Relaxed point defects in SiC (Pbam)

Each is one defect in a periodic cell, named by the atoms that it adds and removes. Nearby atoms may have rearranged, and its site needn't be the most stable one. Unless it was free, the lattice is the bulk crystal's, which may come from another functional.

One C vacancy (C95Si96, charge -4), relaxed in r2SCAN:
191
Lattice="10.1605 0 0 5.0803 0 -9.2333 0 21.3432 0" pbc="T T T"
C 14.171 0.925 -9.231
Si 11.039 0.964 -9.228
Si 8.496 4.419 -9.218
Si 13.608 4.414 -9.212
Si 5.986 6.18 -9.226
Si 11.81 16.917 -9.232
C 11.171 20.405 -9.23
Si 6.062 1.108 -8.951
Si 8.216 1.775 -7.695
C 11.688 1.799 -7.693
Si 13.586 1.773 -7.693
Si 6.06 3.239 -7.693
C 9.162 3.577 -7.697
Si 11.029 3.556 -7.696
C 14.208 3.561 -7.693
C 6.61 7.113 -7.695
Si 8.512 7.081 -7.695
C 11.691 7.106 -7.695
Si 13.6 7.076 -7.694
Si 5.976 8.87 -7.695
C 9.163 8.885 -7.694
Si 11.055 8.87 -7.695
C 14.243 8.883 -7.695
C 6.082 12.461 -7.695
Si 9.27 12.455 -7.695
C 11.163 12.46 -7.696
Si 14.35 12.454 -7.695
Si 6.729 14.245 -7.695
C 8.637 14.234 -7.695
Si 11.81 14.245 -7.695
C 13.717 14.234 -7.695
C 6.101 17.77 -7.695
Si 9.269 17.811 -7.695
C 11.178 17.785 -7.695
Si 14.359 17.812 -7.695
Si 6.719 19.602 -7.694
C 8.619 19.558 -7.696
Si 11.827 19.595 -7.694
C 13.713 19.562 -7.695
Si 6.055 1.107 -6.429
C 4.014 0.925 -6.155
C 9.157 0.943 -6.155
Si 11.036 0.964 -6.165
Si 3.446 4.415 -6.176
Si 8.494 4.418 -6.174
C 6.612 4.457 -6.155
C 4.073 6.223 -6.155
Si 5.986 6.18 -6.164
C 9.151 6.228 -6.153
Si 11.053 6.198 -6.154
Si 3.437 9.719 -6.156
C 6.608 9.737 -6.156
Si 8.516 9.72 -6.156
C 11.689 9.733 -6.156
C 3.554 11.608 -6.156
Si 6.728 11.607 -6.156
C 8.635 11.61 -6.156
Si 11.808 11.605 -6.157
Si 4.188 15.135 -6.156
C 6.096 15.118 -6.154
Si 9.267 15.135 -6.157
C 11.177 15.122 -6.157
C 3.557 16.898 -6.156
Si 6.726 16.916 -6.155
C 8.637 16.898 -6.156
Si 11.81 16.918 -6.158
C 6.091 20.389 -6.151
Si 9.258 20.441 -6.159
C 11.17 20.406 -6.16
Si 4.226 20.451 -6.153
C 11.69 4.448 -6.148
Si 5.987 3.534 -4.651
Si 3.434 1.76 -4.635
C 6.614 1.77 -4.618
Si 8.489 1.763 -4.632
C 11.698 1.792 -4.615
C 4.072 3.557 -4.62
C 9.148 3.56 -4.619
Si 11.048 3.553 -4.615
Si 3.437 7.082 -4.621
C 6.607 7.121 -4.615
Si 8.51 7.085 -4.618
C 11.691 7.111 -4.615
C 4.082 8.885 -4.616
Si 5.975 8.875 -4.616
C 9.163 8.886 -4.615
Si 11.055 8.874 -4.616
Si 4.19 12.455 -4.618
C 6.083 12.46 -4.617
Si 9.27 12.455 -4.618
C 11.163 12.46 -4.621
C 3.557 14.233 -4.618
Si 6.729 14.244 -4.616
C 8.637 14.234 -4.618
Si 11.81 14.243 -4.62
Si 4.196 17.804 -4.617
C 6.099 17.772 -4.609
Si 9.269 17.804 -4.617
C 11.178 17.784 -4.619
C 3.547 19.558 -4.617
Si 6.72 19.597 -4.634
C 8.619 19.555 -4.616
Si 11.817 19.594 -4.623
C 4.064 0.937 -3.081
C 9.145 0.939 -3.076
Si 5.972 0.959 -3.098
Si 11.056 0.96 -3.057
Si 3.435 4.417 -3.08
C 6.609 4.445 -3.08
Si 8.516 4.417 -3.076
C 11.688 4.445 -3.076
C 4.07 6.222 -3.078
Si 5.981 6.202 -3.084
C 9.151 6.222 -3.077
Si 11.061 6.201 -3.072
Si 3.434 9.723 -3.079
C 6.608 9.74 -3.076
Si 8.515 9.722 -3.077
C 11.689 9.74 -3.081
C 3.554 11.611 -3.079
Si 6.728 11.608 -3.077
C 8.635 11.611 -3.079
Si 11.808 11.609 -3.081
Si 4.188 15.132 -3.078
C 6.097 15.116 -3.075
Si 9.269 15.132 -3.078
C 11.177 15.116 -3.083
C 3.558 16.894 -3.079
Si 6.729 16.912 -3.076
C 8.638 16.895 -3.077
Si 11.809 16.913 -3.08
Si 4.189 20.42 -3.077
C 6.091 20.402 -3.074
Si 9.27 20.421 -3.079
C 11.172 20.403 -3.082
C 1.54 1.773 -1.54
Si 3.411 1.764 -1.527
C 6.617 1.793 -1.541
Si 8.513 1.76 -1.519
Si 0.909 3.535 -1.503
C 4.069 3.561 -1.54
Si 5.967 3.554 -1.542
C 9.154 3.557 -1.535
C 1.527 7.122 -1.542
Si 3.43 7.085 -1.538
C 6.611 7.112 -1.541
Si 8.518 7.082 -1.535
Si 0.895 8.876 -1.541
C 4.082 8.886 -1.541
Si 5.975 8.874 -1.541
C 9.162 8.885 -1.539
C 1.003 12.46 -1.541
Si 4.19 12.455 -1.539
C 6.083 12.46 -1.537
Si 9.27 12.454 -1.539
Si 1.649 14.244 -1.541
C 3.556 14.233 -1.538
Si 6.73 14.243 -1.537
C 8.637 14.233 -1.538
C 1.019 17.773 -1.547
Si 4.189 17.803 -1.539
C 6.097 17.783 -1.537
Si 9.276 17.804 -1.539
Si 1.64 19.598 -1.522
C 3.539 19.554 -1.54
Si 6.736 19.593 -1.534
C 8.627 19.559 -1.54
C 4.081 0.944 -0.007
C 6.613 4.449 -0.009
C 1.534 4.459 -0.002
C 4.072 6.229 -0.004
Si 5.974 6.198 -0.003
C 9.154 6.223 0
C 1.528 9.736 -0.001
Si 3.436 9.72 0
C 6.609 9.732 0.001
Si 8.517 9.719 0.001
Si 1.648 11.606 -0.001
C 3.554 11.61 -0.001
Si 6.728 11.604 0
C 8.634 11.608 -0.001
C 1.016 15.117 -0.002
Si 4.187 15.135 0
C 6.097 15.121 0
Si 9.269 15.135 -0.001
Si 1.646 16.915 -0.001
C 3.557 16.897 0
C 8.638 16.899 0
C 1.01 20.388 -0.005
Si 4.179 20.442 0
Si 9.307 20.452 -0.003

One C vacancy (C95Si96, charge +2), loosely relaxed in r2SCAN:
191
Lattice="10.1605 0 0 5.0803 0 -9.2333 0 21.3432 0" pbc="T T T"
Si 9.29 20.317 -9.232
C 6.626 1.778 -7.705
C 11.694 1.788 -7.688
Si 13.618 1.792 -7.687
Si 5.979 3.585 -7.698
C 9.164 3.559 -7.713
Si 11.068 3.586 -7.698
C 14.234 3.561 -7.694
C 6.614 7.114 -7.694
Si 8.518 7.12 -7.695
C 11.695 7.112 -7.694
Si 13.6 7.118 -7.694
Si 5.975 8.902 -7.694
C 9.166 8.888 -7.694
Si 11.056 8.901 -7.695
C 14.246 8.887 -7.694
C 6.075 12.461 -7.695
Si 9.265 12.452 -7.695
C 11.155 12.462 -7.695
Si 14.345 12.451 -7.694
Si 6.72 14.234 -7.694
C 8.625 14.237 -7.695
Si 11.802 14.234 -7.695
C 13.706 14.236 -7.694
C 6.085 17.784 -7.695
Si 9.265 17.758 -7.698
C 11.163 17.786 -7.697
Si 14.339 17.766 -7.695
Si 11.805 19.544 -7.665
Si 6.706 19.554 -7.695
C 8.607 19.583 -7.693
C 13.686 19.56 -7.698
Si 8.484 1.837 -7.621
C 4.074 0.939 -6.152
C 9.16 0.935 -6.167
C 6.615 4.446 -6.156
C 11.696 4.445 -6.156
Si 3.444 4.462 -6.154
C 4.076 6.226 -6.155
Si 5.982 6.239 -6.157
C 9.157 6.221 -6.161
Si 11.065 6.236 -6.157
Si 3.437 9.736 -6.155
C 6.611 9.736 -6.155
Si 8.517 9.737 -6.156
C 11.692 9.735 -6.156
C 3.549 11.613 -6.155
Si 6.723 11.616 -6.155
C 8.629 11.614 -6.156
Si 11.804 11.616 -6.156
Si 4.177 15.113 -6.156
C 6.083 15.121 -6.156
Si 9.257 15.114 -6.157
C 11.163 15.122 -6.157
C 3.542 16.899 -6.156
Si 6.713 16.888 -6.155
C 8.62 16.907 -6.157
Si 11.798 16.887 -6.152
Si 4.178 20.397 -6.156
C 6.086 20.401 -6.157
Si 5.981 0.925 -6.147
Si 11.064 0.93 -6.144
Si 8.516 4.46 -6.143
Si 9.264 20.395 -6.141
C 11.165 20.404 -6.149
Si 3.433 1.798 -4.62
C 6.626 1.786 -4.617
Si 8.513 1.797 -4.611
C 11.707 1.786 -4.616
C 4.074 3.562 -4.615
Si 5.979 3.573 -4.617
C 9.154 3.562 -4.618
Si 11.059 3.573 -4.617
Si 3.438 7.115 -4.617
C 6.614 7.109 -4.617
Si 8.518 7.115 -4.617
C 11.694 7.109 -4.617
C 4.085 8.884 -4.615
Si 5.976 8.899 -4.616
C 9.165 8.884 -4.618
Si 11.056 8.9 -4.618
Si 4.184 12.453 -4.616
C 6.074 12.462 -4.616
Si 9.265 12.453 -4.618
C 11.155 12.462 -4.618
C 3.544 14.239 -4.616
Si 6.72 14.236 -4.617
C 8.625 14.24 -4.618
Si 11.801 14.236 -4.617
Si 4.18 17.77 -4.619
C 6.083 17.781 -4.617
Si 9.261 17.77 -4.615
C 11.164 17.781 -4.617
Si 6.721 19.547 -4.622
Si 11.801 19.548 -4.611
C 3.53 19.558 -4.619
C 8.61 19.558 -4.615
C 4.08 0.935 -3.066
Si 5.985 0.929 -3.089
C 9.149 0.939 -3.082
Si 11.062 0.926 -3.087
C 6.616 4.445 -3.077
C 11.695 4.446 -3.077
Si 3.436 4.461 -3.09
Si 8.524 4.462 -3.079
C 4.077 6.222 -3.072
Si 5.985 6.236 -3.077
C 9.156 6.226 -3.078
Si 11.062 6.239 -3.077
Si 3.436 9.737 -3.078
C 6.611 9.735 -3.078
Si 8.517 9.737 -3.079
C 11.691 9.736 -3.079
C 3.549 11.614 -3.078
Si 6.724 11.616 -3.078
C 8.63 11.613 -3.079
Si 11.804 11.616 -3.079
Si 4.177 15.114 -3.076
C 6.082 15.122 -3.076
Si 9.257 15.113 -3.077
C 11.164 15.121 -3.078
C 3.54 16.907 -3.076
Si 6.717 16.887 -3.081
C 8.623 16.899 -3.078
Si 11.793 16.888 -3.078
Si 4.183 20.395 -3.092
C 6.084 20.404 -3.085
Si 9.258 20.398 -3.078
C 11.165 20.401 -3.078
Si 3.406 1.837 -1.612
Si 6.725 19.545 -1.568
C 1.547 1.781 -1.531
C 6.612 1.787 -1.546
Si 8.537 1.793 -1.546
Si 0.899 3.586 -1.536
C 4.084 3.56 -1.52
Si 5.988 3.587 -1.536
C 9.153 3.561 -1.539
C 1.534 7.114 -1.54
Si 3.438 7.12 -1.539
C 6.615 7.112 -1.539
Si 8.519 7.118 -1.539
Si 0.895 8.902 -1.54
C 4.086 8.887 -1.539
Si 5.976 8.901 -1.539
C 9.166 8.887 -1.539
C 0.994 12.461 -1.54
Si 4.184 12.451 -1.539
C 6.074 12.462 -1.539
Si 9.265 12.451 -1.539
Si 1.64 14.234 -1.539
C 3.544 14.237 -1.539
Si 6.721 14.234 -1.539
C 8.625 14.236 -1.539
C 1.005 17.785 -1.539
Si 4.185 17.758 -1.535
C 6.083 17.786 -1.536
Si 9.259 17.766 -1.539
Si 1.627 19.555 -1.54
C 3.528 19.584 -1.541
C 8.606 19.56 -1.536
Si 0.888 0.924 -0.002
Si 6.191 0.909 0
C 9.14 0.936 0
C 6.619 4.449 0
C 1.535 4.453 0
Si 3.436 4.477 0
Si 8.528 4.463 0
Si 0.901 6.245 0
C 4.078 6.23 0
Si 5.986 6.242 0
C 9.157 6.227 0
C 1.531 9.736 0
Si 3.437 9.738 0
C 6.611 9.735 0
Si 8.517 9.737 0
Si 1.643 11.616 0
C 3.549 11.614 0
Si 6.724 11.615 0
C 8.63 11.613 0
C 1.003 15.12 0
Si 4.177 15.11 0
C 6.083 15.122 0
Si 9.257 15.111 0
Si 1.632 16.887 0
C 3.541 16.902 0
Si 6.72 16.886 0
C 8.623 16.898 -0.001
C 1.004 20.402 -0.001
C 6.077 20.425 0.001
Si 9.262 20.391 0

One C vacancy (C95Si96, charge -2), loosely relaxed in r2SCAN:
191
Lattice="10.1605 0 0 5.0803 0 -9.2333 0 21.3432 0" pbc="T T T"
C 8.628 11.612 -9.232
C 13.708 11.613 -9.23
C 6.073 15.116 -9.225
Si 9.244 15.125 -9.225
C 11.153 15.121 -9.226
Si 14.326 15.13 -9.223
Si 6.699 16.903 -9.218
C 8.606 16.887 -9.215
Si 11.779 16.913 -9.219
C 13.686 16.899 -9.218
C 6.064 20.381 -9.217
Si 14.328 20.417 -9.215
C 11.076 20.477 -9.21
Si 11.004 1.045 -9.105
Si 9.116 20.498 -9.091
Si 8.755 1.507 -8.232
C 6.7 1.739 -7.759
C 9.204 3.523 -7.767
Si 13.654 1.79 -7.672
Si 6.051 3.515 -7.73
Si 11.079 3.557 -7.702
C 14.291 3.57 -7.713
C 6.628 7.11 -7.71
Si 8.535 7.094 -7.708
C 11.709 7.115 -7.706
Si 13.615 7.098 -7.708
Si 5.985 8.881 -7.703
C 9.174 8.888 -7.7
Si 11.065 8.885 -7.702
C 14.254 8.889 -7.701
C 6.072 12.458 -7.693
Si 9.26 12.455 -7.692
C 11.152 12.46 -7.694
Si 14.341 12.46 -7.691
Si 6.713 14.241 -7.686
C 8.619 14.23 -7.684
Si 11.792 14.245 -7.688
C 13.698 14.238 -7.685
C 6.06 17.769 -7.677
Si 9.244 17.758 -7.664
C 11.149 17.785 -7.683
Si 14.317 17.796 -7.678
Si 6.717 19.549 -7.67
Si 11.759 19.6 -7.692
C 13.668 19.571 -7.678
C 11.814 1.823 -7.621
C 8.588 19.467 -7.609
Si 6.041 0.936 -6.191
C 9.169 0.921 -6.22
Si 11.053 0.948 -6.154
Si 3.47 4.436 -6.179
C 6.644 4.429 -6.181
Si 8.555 4.379 -6.223
C 11.724 4.459 -6.165
C 4.096 6.229 -6.17
Si 6.007 6.2 -6.177
C 9.17 6.205 -6.179
Si 11.077 6.214 -6.169
Si 3.443 9.736 -6.164
C 6.617 9.734 -6.165
Si 8.523 9.728 -6.162
C 11.697 9.738 -6.164
C 3.547 11.618 -6.154
Si 6.722 11.611 -6.155
C 8.629 11.611 -6.152
Si 11.802 11.614 -6.156
C 4.126 0.953 -6.125
Si 4.166 15.132 -6.144
C 6.073 15.115 -6.144
Si 9.247 15.114 -6.137
C 11.156 15.12 -6.148
C 3.53 16.904 -6.135
Si 6.704 16.899 -6.137
C 8.612 16.868 -6.124
Si 11.784 16.912 -6.143
Si 4.183 20.426 -6.132
C 6.084 20.387 -6.142
Si 9.257 20.41 -6.134
C 11.168 20.396 -6.134
Si 8.526 1.761 -4.69
Si 3.451 1.784 -4.579
C 6.634 1.779 -4.619
C 11.719 1.784 -4.611
C 4.091 3.571 -4.63
Si 5.999 3.552 -4.638
C 9.173 3.551 -4.647
Si 11.076 3.558 -4.635
Si 3.453 7.111 -4.637
C 6.627 7.108 -4.637
Si 8.532 7.085 -4.641
C 11.706 7.119 -4.632
C 4.094 8.898 -4.629
Si 5.985 8.882 -4.63
C 9.172 8.881 -4.627
Si 11.064 8.886 -4.627
Si 4.18 12.461 -4.614
C 6.072 12.458 -4.614
Si 9.26 12.452 -4.61
C 11.152 12.46 -4.616
C 3.539 14.238 -4.606
Si 6.713 14.242 -4.605
C 8.619 14.224 -4.6
Si 11.794 14.243 -4.609
Si 4.165 17.801 -4.592
C 6.07 17.782 -4.598
Si 9.244 17.785 -4.598
C 11.152 17.781 -4.601
C 8.6 19.55 -4.589
C 3.525 19.576 -4.583
Si 6.712 19.572 -4.595
Si 11.793 19.574 -4.6
C 9.124 0.942 -3.101
Si 11.03 0.953 -3.088
Si 8.532 4.433 -3.109
Si 3.455 4.466 -3.105
C 6.629 4.452 -3.1
C 11.705 4.458 -3.1
Si 5.995 6.218 -3.098
C 9.167 6.224 -3.096
Si 11.074 6.22 -3.095
C 4.088 6.253 -3.104
Si 3.443 9.734 -3.086
C 6.617 9.73 -3.088
Si 8.522 9.723 -3.086
C 11.696 9.736 -3.086
C 3.547 11.616 -3.078
Si 6.723 11.608 -3.078
C 8.629 11.606 -3.074
Si 11.802 11.611 -3.078
Si 4.167 15.134 -3.065
C 6.075 15.124 -3.065
Si 9.246 15.127 -3.065
C 11.155 15.118 -3.069
C 3.531 16.904 -3.055
Si 6.7 16.917 -3.056
C 8.608 16.896 -3.057
Si 11.784 16.906 -3.062
C 6.068 20.416 -3.063
Si 9.239 20.416 -3.061
C 11.144 20.405 -3.062
C 4.061 0.967 -2.994
Si 5.966 0.96 -3.046
Si 4.161 20.433 -3.02
C 1.479 1.806 -1.575
Si 0.893 3.567 -1.562
C 4.088 3.642 -1.588
Si 5.978 3.574 -1.552
C 9.153 3.572 -1.559
C 1.545 7.114 -1.554
Si 3.453 7.106 -1.554
C 6.626 7.112 -1.554
Si 8.532 7.095 -1.554
C 6.614 1.806 -1.509
Si 8.502 1.781 -1.537
Si 0.904 8.884 -1.548
C 4.093 8.896 -1.548
Si 5.984 8.883 -1.548
C 9.172 8.885 -1.547
C 0.991 12.458 -1.538
Si 4.18 12.456 -1.537
C 6.072 12.458 -1.538
Si 9.26 12.455 -1.536
Si 1.632 14.241 -1.531
C 3.538 14.232 -1.531
Si 6.712 14.243 -1.531
C 8.618 14.232 -1.528
C 0.983 17.778 -1.526
Si 4.157 17.812 -1.504
C 6.064 17.8 -1.515
Si 9.236 17.797 -1.52
Si 1.626 19.569 -1.524
C 3.504 19.57 -1.493
Si 6.673 19.613 -1.498
C 8.581 19.569 -1.514
Si 3.378 1.87 -1.42
Si 0.907 0.93 -0.017
C 9.154 0.941 -0.001
C 1.562 4.449 -0.027
Si 3.477 4.439 -0.017
Si 8.542 4.438 -0.012
C 6.642 4.455 -0.012
Si 0.922 6.21 -0.015
C 4.092 6.245 -0.017
Si 5.997 6.216 -0.011
C 9.173 6.228 -0.014
C 1.536 9.733 -0.007
Si 3.443 9.73 -0.005
C 6.617 9.734 -0.008
Si 8.523 9.729 -0.007
Si 1.642 11.61 0
Si 6.722 11.611 0

One C vacancy (C95Si96, charge +1, atomic moments summing to 0.5 μB), relaxed in r2SCAN:
191
Lattice="10.1605 0 0 5.0803 0 -9.2333 0 21.3432 0" pbc="T T T"
Si 11.183 0.851 -9.231
Si 9.37 20.34 -9.23
Si 8.463 1.851 -7.753
C 6.59 1.793 -7.702
C 11.675 1.778 -7.703
Si 13.593 1.778 -7.687
Si 5.957 3.583 -7.697
C 9.147 3.59 -7.711
Si 11.046 3.576 -7.704
C 14.212 3.558 -7.696
C 6.603 7.115 -7.694
Si 8.508 7.121 -7.693
C 11.684 7.112 -7.696
Si 13.589 7.112 -7.694
Si 5.97 8.9 -7.694
C 9.16 8.891 -7.693
Si 11.051 8.898 -7.694
C 14.24 8.886 -7.695
C 6.08 12.462 -7.695
Si 9.27 12.452 -7.694
C 11.161 12.46 -7.695
Si 14.35 12.451 -7.694
Si 6.73 14.237 -7.694
C 8.635 14.235 -7.694
Si 11.811 14.234 -7.693
C 13.715 14.234 -7.694
C 6.105 17.788 -7.695
Si 9.28 17.765 -7.696
C 11.181 17.773 -7.69
Si 14.361 17.768 -7.691
Si 11.837 19.529 -7.664
C 13.715 19.549 -7.684
Si 6.732 19.568 -7.7
C 8.633 19.569 -7.702
C 9.14 0.946 -6.225
Si 11.048 0.937 -6.16
C 6.599 4.448 -6.155
C 11.681 4.443 -6.161
Si 3.427 4.452 -6.154
Si 8.505 4.459 -6.152
C 4.064 6.223 -6.156
Si 5.971 6.234 -6.156
C 9.145 6.228 -6.159
Si 11.052 6.231 -6.159
Si 3.433 9.734 -6.156
C 6.608 9.737 -6.155
Si 8.514 9.737 -6.155
C 11.688 9.736 -6.156
C 3.553 11.612 -6.155
Si 6.726 11.615 -6.155
C 8.633 11.613 -6.155
Si 11.807 11.614 -6.155
Si 4.188 15.116 -6.154
C 6.095 15.122 -6.156
Si 9.267 15.115 -6.156
C 11.174 15.118 -6.154
C 3.557 16.897 -6.153
Si 6.729 16.895 -6.156
C 8.635 16.9 -6.156
C 6.1 20.41 -6.157
Si 9.27 20.404 -6.163
C 11.175 20.406 -6.154
C 4.062 0.935 -6.137
Si 5.971 0.939 -6.149
Si 11.811 16.886 -6.148
Si 4.194 20.397 -6.147
Si 3.42 1.789 -4.588
C 6.609 1.789 -4.614
Si 8.499 1.788 -4.643
C 11.69 1.789 -4.62
C 4.058 3.562 -4.611
Si 5.962 3.571 -4.615
C 9.138 3.561 -4.624
Si 11.043 3.571 -4.62
Si 3.43 7.113 -4.619
C 6.605 7.11 -4.616
Si 8.51 7.112 -4.616
C 11.685 7.111 -4.62
C 4.08 8.886 -4.617
Si 5.971 8.896 -4.617
C 9.161 8.885 -4.617
Si 11.051 8.897 -4.618
Si 4.19 12.453 -4.616
C 6.08 12.462 -4.617
Si 9.27 12.453 -4.617
C 11.16 12.462 -4.617
C 3.554 14.236 -4.616
Si 6.729 14.236 -4.618
C 8.634 14.236 -4.616
Si 11.809 14.236 -4.615
Si 4.194 17.776 -4.614
C 6.098 17.785 -4.617
Si 9.274 17.775 -4.618
C 11.179 17.785 -4.615
C 3.544 19.561 -4.608
Si 6.733 19.56 -4.621
C 8.625 19.56 -4.625
Si 11.814 19.561 -4.611
Si 5.967 0.936 -3.073
C 9.134 0.934 -3.097
Si 11.05 0.941 -3.085
C 6.601 4.443 -3.075
C 11.679 4.45 -3.08
Si 3.424 4.462 -3.084
Si 8.507 4.452 -3.081
C 4.065 6.23 -3.077
Si 5.972 6.231 -3.077
C 9.145 6.223 -3.079
Si 11.051 6.235 -3.08
Si 3.434 9.737 -3.079
C 6.608 9.736 -3.079
Si 8.514 9.734 -3.079
C 11.688 9.737 -3.079
C 3.552 11.613 -3.079
Si 6.727 11.614 -3.079
C 8.633 11.612 -3.078
Si 11.807 11.615 -3.078
Si 4.188 15.116 -3.077
C 6.094 15.118 -3.079
Si 9.269 15.116 -3.078
C 11.175 15.123 -3.077
C 3.555 16.902 -3.076
Si 6.731 16.887 -3.084
C 8.638 16.897 -3.08
Si 11.809 16.896 -3.076
Si 4.189 20.405 -3.068
C 6.095 20.406 -3.079
Si 9.272 20.398 -3.086
C 11.179 20.411 -3.075
C 4.059 0.946 -3.007
Si 6.757 19.53 -1.569
C 1.507 1.796 -1.536
C 6.591 1.778 -1.529
Si 8.511 1.78 -1.545
Si 3.379 1.858 -1.485
Si 0.876 3.584 -1.539
C 4.066 3.594 -1.527
Si 5.964 3.577 -1.532
C 9.131 3.559 -1.539
C 1.523 7.116 -1.541
Si 3.428 7.122 -1.542
C 6.604 7.113 -1.54
Si 8.509 7.113 -1.541
Si 0.89 8.9 -1.54
C 4.08 8.892 -1.541
Si 5.971 8.898 -1.541
C 9.16 8.886 -1.54
C 1 12.462 -1.539
Si 4.19 12.452 -1.539
C 6.081 12.46 -1.539
Si 9.27 12.451 -1.539
Si 1.65 14.238 -1.538
C 3.555 14.235 -1.538
Si 6.731 14.235 -1.54
C 8.635 14.234 -1.539
C 1.026 17.788 -1.537
Si 4.2 17.766 -1.535
C 6.102 17.774 -1.542
Si 9.281 17.768 -1.541
C 8.636 19.549 -1.548
Si 1.652 19.569 -1.533
C 3.554 19.572 -1.528
Si 0.868 0.939 -0.001
C 9.126 0.925 0
C 1.517 4.458 -0.001
Si 3.424 4.488 -0.002
C 6.602 4.451 -0.001
Si 8.506 4.456 -0.001
Si 0.888 6.241 -0.001
C 4.064 6.245 -0.001
Si 5.971 6.237 -0.001
C 9.143 6.226 -0.001
C 1.527 9.738 0
Si 3.433 9.737 0
C 6.607 9.735 -0.001
Si 8.513 9.734 -0.001
Si 1.646 11.616 0
C 3.553 11.613 0
Si 6.727 11.614 0
C 8.633 11.611 0
C 1.016 15.123 0
Si 4.19 15.113 0.001
C 6.096 15.119 0
Si 9.269 15.114 0.001
Si 1.652 16.894 0.001
C 3.56 16.897 0
Si 6.735 16.888 0.001
C 8.641 16.897 0
C 1.012 20.413 0
C 6.169 20.354 0
Si 9.266 20.386 0.001
